Relaxed surfaces of Y5Pt2In4 (Pbam)

Miller indices refer to the conventional cell with roughly a = 18.1 Å, b = 8.0 Å, c = 3.7 Å. A slab's termination, or an adsorbate's site, needn't be the most stable one. Unless it was free, the lattice is the bulk crystal's, which may come from another functional.

A (100) slab (16 In, 8 Pt and 20 Y atoms), relaxed in r2SCAN:
44
Lattice="3.6576 0 0 0 16.1448 0 0 0 33.4838" pbc="T T F"
Y 0 11.867 7.916
In 1.829 9.575 8.772
In 1.829 1.863 8.897
Y 0 15.329 9.144
Y 0 7.014 9.245
In 1.829 4.552 10.354
In 1.829 12.84 10.363
Pt 1.829 7.857 11.189
Pt 1.829 15.93 11.176
Y 0 10.181 11.578
Y 0 2.074 11.721
Y 0 14.217 12.739
Y 0 6.117 12.772
Pt 1.829 11.905 13.137
Pt 1.829 3.854 13.219
In 1.829 0.599 14.047
In 1.829 8.709 13.997
Y 0 3.104 15.229
Y 0 11.179 15.165
In 1.829 5.731 15.541
In 1.829 13.803 15.496
Y 0 0 16.742
Y 0 8.072 16.742
In 1.829 10.413 17.943
In 1.829 2.342 17.988
Y 0 4.966 18.318
Y 0 13.041 18.255
In 1.829 15.546 19.437
In 1.829 7.435 19.487
Pt 1.829 4.24 20.347
Pt 1.829 12.291 20.265
Y 0 1.928 20.745
Y 0 10.028 20.712
Y 0 14.071 21.763
Y 0 5.964 21.906
Pt 1.829 0.215 22.308
Pt 1.829 8.288 22.295
In 1.829 3.305 23.12
In 1.829 11.593 23.13
Y 0 9.131 24.239
Y 0 0.816 24.34
In 1.829 14.281 24.587
In 1.829 6.57 24.712
Y 0 4.278 25.568

A (100) slab (8 In, 4 Pt and 10 Y atoms), relaxed in r2SCAN with the first 10 atoms held:
22
Lattice="3.6576 0 0 0 8.0724 0 0 0 32.2465" pbc="T T F"
Y 0 6.12 12.726
Pt 1.829 3.845 13.176
In 1.829 0.615 14.032
Y 0 3.108 15.204
In 1.829 5.735 15.505
Y 0 0 16.742
In 1.829 2.337 17.979
Y 0 4.964 18.279
In 1.829 7.457 19.452
Pt 1.829 4.227 20.308
Y 0 3.845 7.875
In 1.829 1.64 8.886
Y 0 7.127 9.16
In 1.829 4.671 10.38
Pt 1.829 7.84 11.178
Y 0 2.082 11.669
Y 0 1.971 20.767
Y 0 5.971 21.811
Pt 1.829 0.18 22.292
In 1.829 3.504 23.243
Y 0 0.887 24.26
In 1.829 6.284 24.633

A (010) slab (16 In, 8 Pt and 20 Y atoms), relaxed in r2SCAN:
44
Lattice="3.6576 0 0 0 18.1838 0 0 0 31.5768" pbc="T T F"
In 1.829 10.151 8.031
Y 0 12.998 8.001
Y 0 7.45 8.847
In 1.829 15.533 9.099
Y 0 18.105 9.582
Pt 1.829 5.535 9.823
Pt 1.829 12.649 10.034
In 1.829 2.798 10.121
Y 0 10.621 10.771
In 1.829 7.942 11.433
Y 0 14.189 11.772
Y 0 5.206 11.95
In 1.829 16.979 11.973
Y 0 1.577 12.698
In 1.829 11.797 13.214
Pt 1.829 3.581 13.546
Y 0 9.086 13.814
Pt 1.829 14.63 14.014
In 1.829 6.394 14.493
Y 0 16.685 14.623
In 1.829 1.221 15.361
Y 0 13.077 15.743
Y 0 3.985 15.834
In 1.829 10.313 16.216
Y 0 7.593 16.954
In 1.829 15.486 17.084
Pt 1.829 5.538 17.563
Y 0 18.178 17.762
Pt 1.829 12.673 18.031
In 1.829 2.705 18.363
Y 0 10.668 18.879
In 1.829 7.887 19.604
Y 0 14.297 19.626
Y 0 5.097 19.804
In 1.829 17.034 20.144
Y 0 1.529 20.806
Pt 1.829 3.557 21.543
In 1.829 11.89 21.455
Pt 1.829 14.627 21.754
Y 0 9.013 21.994
In 1.829 6.442 22.478
Y 0 16.542 22.73
In 1.829 1.059 23.546
Y 0 3.906 23.576

A (401) slab (32 In, 16 Pt and 40 Y atoms), relaxed in r2SCAN:
88
Lattice="8.0724 0 0 0 23.3388 0 0 0 25.7769" pbc="T T F"
Y 0.967 10.386 7.778
Y 3.07 22.056 7.778
In 2.351 2.098 7.982
Pt 0.233 7.766 8.012
In 1.685 13.768 7.982
Pt 3.803 19.435 8.012
Y 1.953 5.409 8.392
In 3.435 8.416 8.37
Y 2.083 17.078 8.392
In 0.602 20.086 8.37
Y 0.072 0.042 8.635
Y 3.964 11.712 8.635
In 7.488 3.164 8.959
Y 5.988 6.263 8.995
In 6.282 9.606 9.027
In 4.62 14.833 8.959
Y 6.12 17.932 8.995
In 5.827 21.275 9.027
Pt 4.186 3.955 9.378
Pt 7.923 15.625 9.378
Y 4.956 1.204 9.57
Y 7.153 12.874 9.57
Pt 0.175 5.427 10.637
Y 0.882 8.171 10.56
Pt 3.861 17.096 10.637
Y 3.154 19.84 10.56
In 1.668 11.478 10.831
In 2.368 23.148 10.831
Y 2.049 3.176 11.183
In 3.448 6.171 11.182
Y 1.987 14.845 11.183
In 0.588 17.84 11.182
Y 4.065 9.421 11.473
Y 8.043 21.09 11.473
In 7.481 0.99 11.682
In 4.628 12.66 11.682
Y 5.934 3.959 11.789
Y 6.174 15.628 11.789
In 6.35 7.228 12.124
In 5.759 18.898 12.124
Pt 4.236 1.612 12.288
Pt 7.873 13.281 12.288
Y 7.118 10.582 12.433
Y 4.99 22.251 12.433
Y 0.954 5.879 13.344
Y 3.082 17.548 13.344
Pt 0.199 3.179 13.489
Pt 3.837 14.849 13.489
In 1.723 9.232 13.653
In 2.313 20.902 13.653
Y 1.898 0.832 13.988
Y 2.138 12.501 13.988
In 3.445 3.801 14.095
In 0.592 15.47 14.095
Y 4.007 7.04 14.304
Y 0.029 18.709 14.304
Y 6.085 1.615 14.594
In 4.624 10.29 14.595
Y 6.024 13.285 14.594
In 7.484 21.959 14.595
In 6.404 4.982 14.946
In 5.705 16.651 14.946
Pt 7.898 11.033 15.14
Pt 4.211 22.703 15.14
Y 7.19 8.289 15.217
Y 4.919 19.959 15.217
Y 0.919 3.586 16.207
Y 3.117 15.256 16.207
Pt 0.15 0.836 16.399
Pt 3.887 12.505 16.399
In 1.79 6.855 16.75
In 2.246 18.524 16.75
In 3.452 1.627 16.818
Y 2.084 10.198 16.782
In 0.584 13.296 16.818
Y 1.952 21.867 16.782
Y 4.108 4.749 17.142
Y 8.001 16.418 17.142
In 4.638 8.044 17.407
Y 6.119 11.052 17.385
In 7.471 19.713 17.407
Y 5.99 22.721 17.385
In 6.387 2.693 17.795
Pt 7.839 8.695 17.765
In 5.722 14.362 17.795
Pt 4.269 20.364 17.765
Y 7.106 6.074 17.999
Y 5.003 17.743 17.999

A (210) slab (16 In, 8 Pt and 20 Y atoms), relaxed in r2SCAN with the first 23 atoms held:
44
Lattice="3.6576 0 0 0 24.3168 0 0 0 29.9436" pbc="T T F"
In 1.829 19.584 12.031
Y 0 9.479 12.48
In 1.829 23.69 12.929
Pt 1.829 14.952 13.273
In 1.829 11.956 13.406
Y 0 17.25 13.588
Y 0 5.179 13.686
In 1.829 2.435 14.159
Y 0 21.103 14.195
In 1.829 7.86 14.739
Pt 1.829 19.097 14.99
Y 0 13.924 15.171
Y 0 0 15.498
Y 0 10.393 15.825
Pt 1.829 5.22 16.006
In 1.829 16.456 16.257
Y 0 3.213 16.801
In 1.829 21.882 16.837
Y 0 19.138 17.31
Y 0 7.067 17.408
In 1.829 12.361 17.59
Pt 1.829 9.365 17.723
In 1.829 0.627 18.067
Y 0 24.283 7.938
In 1.829 21.467 8.208
In 1.829 2.567 8.793
Y 0 18.922 9.433
Y 0 5.033 9.81
Pt 1.829 24.153 10.02
In 1.829 16.613 10.716
Y 0 22.143 10.862
Y 0 1.71 11.485
In 1.829 7.07 11.537
Y 0 13.955 11.466
Pt 1.829 4.025 11.648
Y 0 14.927 18.537
In 1.829 4.563 19.124
Pt 1.829 20.311 19.344
Y 0 22.604 19.422
In 1.829 17.309 19.51
Y 0 2.012 20.321
Pt 1.829 24.238 20.844
Y 0 19.367 21.222
In 1.829 21.881 22.249

A (110) slab (16 In, 8 Pt and 20 Y atoms), relaxed in r2SCAN with the first 17 atoms held:
44
Lattice="3.6576 0 0 0 19.8951 0 0 0 28.9593" pbc="T T F"
Y 0 6.528 11.652
Y 0 10.092 12.101
Y 0 2.879 12.152
In 1.829 0.182 12.927
Pt 1.829 4.973 13.149
Y 0 17.229 13.348
Pt 1.829 15.076 13.498
In 1.829 7.868 13.931
In 1.829 12.175 13.904
In 1.829 2.726 15.028
Y 0 5.485 15.411
Y 0 0 15.566
Y 0 9.948 15.566
Y 0 14.41 15.72
In 1.829 17.169 16.103
In 1.829 7.72 17.227
In 1.829 12.027 17.2
In 1.829 19.363 7.723
Y 0 16.609 8.115
Y 0 2.221 8.22
Y 0 6.571 8.222
Y 0 11.349 8.591
In 1.829 14.043 8.677
In 1.829 8.761 9.589
In 1.829 4.47 9.798
Pt 1.829 1.524 10.214
Y 0 19.251 10.472
Pt 1.829 11.684 10.621
In 1.829 16.434 10.789
Y 0 13.792 11.629
Pt 1.829 4.862 17.685
Y 0 2.705 17.766
Pt 1.829 14.93 18.023
In 1.829 19.88 18.214
Y 0 17.122 18.779
Y 0 9.765 19.012
Y 0 6.152 19.529
Y 0 13.426 19.64
In 1.829 3.283 20.399
Pt 1.829 8.318 20.421
Pt 1.829 18.294 20.618
Y 0 0.527 20.803
In 1.829 15.626 21.211
In 1.829 11.094 21.26

A (310) slab (24 In, 12 Pt and 30 Y atoms), relaxed in r2SCAN:
66
Lattice="3.6576 0 0 0 30.2841 0 0 0 29.7797" pbc="T T F"
In 1.829 28.965 7.756
In 1.829 7.703 7.899
In 1.829 1.803 8.368
Y 0 19.092 8.421
Y 0 10.26 8.474
Y 0 26.602 9.109
Y 0 22.86 9.628
Pt 1.829 5.685 9.676
In 1.829 12.54 9.73
Pt 1.829 20.582 9.795
Y 0 30.117 10.049
Y 0 14.98 10.243
Y 0 3.656 10.302
Pt 1.829 24.952 10.447
Pt 1.829 9.716 10.534
In 1.829 17.548 10.54
Y 0 7.451 10.931
In 1.829 27.913 11.556
Y 0 19.943 11.896
In 1.829 1.327 12.132
Y 0 11.305 12.286
In 1.829 22.662 12.355
In 1.829 5.216 12.503
Y 0 25.477 12.73
In 1.829 14.048 12.906
In 1.829 8.752 13.31
Y 0 16.691 13.326
Y 0 29.436 14.022
Y 0 3.019 14.067
Pt 1.829 27.128 14.383
Pt 1.829 11.718 14.591
In 1.829 18.983 14.583
Y 0 6.455 14.89
Y 0 21.597 14.89
Pt 1.829 1.193 15.189
In 1.829 24.212 15.197
Pt 1.829 16.067 15.397
Y 0 9.892 15.713
Y 0 13.758 15.758
In 1.829 4.159 16.47
Y 0 26.503 16.454
In 1.829 29.146 16.874
Y 0 17.718 17.05
In 1.829 7.694 17.277
In 1.829 20.533 17.425
Y 0 1.605 17.493
In 1.829 11.583 17.647
Y 0 23.252 17.883
In 1.829 15.282 18.224
Y 0 5.459 18.849
Pt 1.829 3.195 19.246
In 1.829 25.647 19.239
Pt 1.829 18.243 19.333
Y 0 9.254 19.477
Y 0 28.214 19.537
Y 0 13.078 19.731
In 1.829 0.37 20.05
Pt 1.829 22.612 19.984
Pt 1.829 7.225 20.103
Y 0 20.334 20.151
Y 0 16.592 20.671
Y 0 2.65 21.306
In 1.829 11.108 21.411
Y 0 24.102 21.359
In 1.829 5.207 21.881
In 1.829 14.23 22.024

A (120) slab (24 In, 12 Pt and 30 Y atoms), relaxed in r2SCAN with the first 22 atoms held:
66
Lattice="3.6576 0 0 0 37.2528 0 0 0 26.3819" pbc="T T F"
In 1.829 30.015 11.59
Y 0 23.159 11.742
Pt 1.829 32.938 11.767
Y 0 3.498 11.972
Y 0 35.078 12.047
In 1.829 0.701 12.198
Y 0 7.174 12.205
Pt 1.829 12.399 12.192
Y 0 27.502 12.778
Pt 1.829 5.353 13.364
Y 0 10.578 13.351
In 1.829 17.05 13.358
Y 0 19.926 13.509
Y 0 14.254 13.584
Pt 1.829 22.066 13.789
Y 0 31.846 13.813
In 1.829 24.99 13.966
Y 0 0 14.748
In 1.829 8.036 14.705
In 1.829 34.474 14.735
In 1.829 2.779 14.761
In 1.829 29.217 14.792
In 1.829 10.512 7.65
Pt 1.829 13.29 8.036
Y 0 15.462 8.036
In 1.829 18.285 8.026
Y 0 3.877 8.199
Y 0 24.784 8.285
Y 0 21.009 8.359
Pt 1.829 30.239 8.389
Y 0 8.076 8.717
Pt 1.829 23.002 9.322
Y 0 28.397 9.336
In 1.829 34.838 9.352
Y 0 0.378 9.467
Y 0 32.022 9.715
Pt 1.829 2.538 9.759
Y 0 12.391 9.963
In 1.829 5.618 10.076
In 1.829 25.802 10.703
In 1.829 9.691 10.818
In 1.829 15.029 10.803
Y 0 17.721 10.775
In 1.829 20.524 10.965
In 1.829 12.24 15.541
Y 0 5.348 15.617
Pt 1.829 15.204 15.75
Y 0 17.361 15.939
Y 0 23.049 15.913
In 1.829 20.232 16.158
Y 0 26.604 16.169
Pt 1.829 31.896 16.258
Y 0 9.68 16.886
Y 0 33.831 17.277
Pt 1.829 24.824 17.37
Y 0 30.061 17.371
Y 0 2.202 17.498
Pt 1.829 4.366 17.523
In 1.829 36.577 17.452
Y 0 14.15 17.702
In 1.829 7.15 17.869
In 1.829 16.909 18.611
In 1.829 22.326 18.649
In 1.829 27.401 18.591
In 1.829 11.647 18.655
Y 0 19.662 18.751

A (320) slab (32 In, 16 Pt and 40 Y atoms), relaxed in r2SCAN with the first 60 atoms held:
88
Lattice="3.6576 0 0 0 43.693 0 0 0 32.8421" pbc="T T F"
Pt 1.829 34.725 11.95
Y 0 19.609 12.088
Pt 1.829 4.494 12.226
In 1.829 27.499 12.422
In 1.829 7.479 12.508
Y 0 36.958 12.579
In 1.829 43.427 12.816
In 1.829 17.013 13.078
Y 0 14.23 13.167
Pt 1.829 24.709 13.312
Y 0 33.445 13.688
Y 0 40.69 13.713
Y 0 9.805 13.768
Y 0 22.612 13.823
Y 0 29.857 13.848
Pt 1.829 38.594 14.223
Y 0 5.38 14.369
In 1.829 2.596 14.458
In 1.829 19.875 14.719
In 1.829 12.13 15.028
Y 0 26.344 14.956
In 1.829 35.803 15.114
Pt 1.829 15.116 15.31
Y 0 0 15.448
Pt 1.829 28.577 15.585
In 1.829 7.89 15.782
Y 0 17.349 15.939
In 1.829 31.563 15.868
In 1.829 23.818 16.176
In 1.829 41.097 16.438
Y 0 38.313 16.526
Pt 1.829 5.099 16.672
Y 0 13.836 17.048
Y 0 21.081 17.072
Y 0 33.888 17.127
Y 0 3.003 17.183
Y 0 10.248 17.207
Pt 1.829 18.984 17.583
Y 0 29.464 17.729
In 1.829 26.68 17.817
In 1.829 0.266 18.079
Y 0 6.735 18.316
In 1.829 36.214 18.387
In 1.829 16.194 18.473
Pt 1.829 39.199 18.669
Y 0 24.084 18.807
Pt 1.829 8.968 18.945
In 1.829 31.974 19.141
In 1.829 11.954 19.227
Y 0 41.432 19.298
In 1.829 4.209 19.535
In 1.829 21.487 19.797
Y 0 18.704 19.886
Pt 1.829 29.183 20.031
Y 0 1.472 20.432
Y 0 37.92 20.407
Y 0 14.279 20.487
Y 0 27.086 20.542
Y 0 34.331 20.567
Pt 1.829 43.068 20.943
In 1.829 41.864 7.835
Y 0 0.987 7.954
Y 0 39.188 8.647
In 1.829 3.442 9.162
In 1.829 36.725 9.619
Pt 1.829 0.573 9.999
Y 0 33.996 10.031
Y 0 5.731 10.513
Y 0 42.159 10.561
In 1.829 22.257 11.101
Y 0 25.04 11.222
In 1.829 39.429 11.329
In 1.829 31.636 11.558
Y 0 2.226 11.711
In 1.829 24.505 21.427
Y 0 30.796 21.637
In 1.829 16.553 21.787
In 1.829 40.386 21.932
Pt 1.829 19.617 22.051
Pt 1.829 33.079 22.158
Y 0 21.915 22.411
In 1.829 35.934 22.805
In 1.829 28.114 23.025
Y 0 18.399 23.753
Y 0 38.375 23.751
Y 0 25.447 23.894
Pt 1.829 23.307 24.06
In 1.829 20.767 25.093
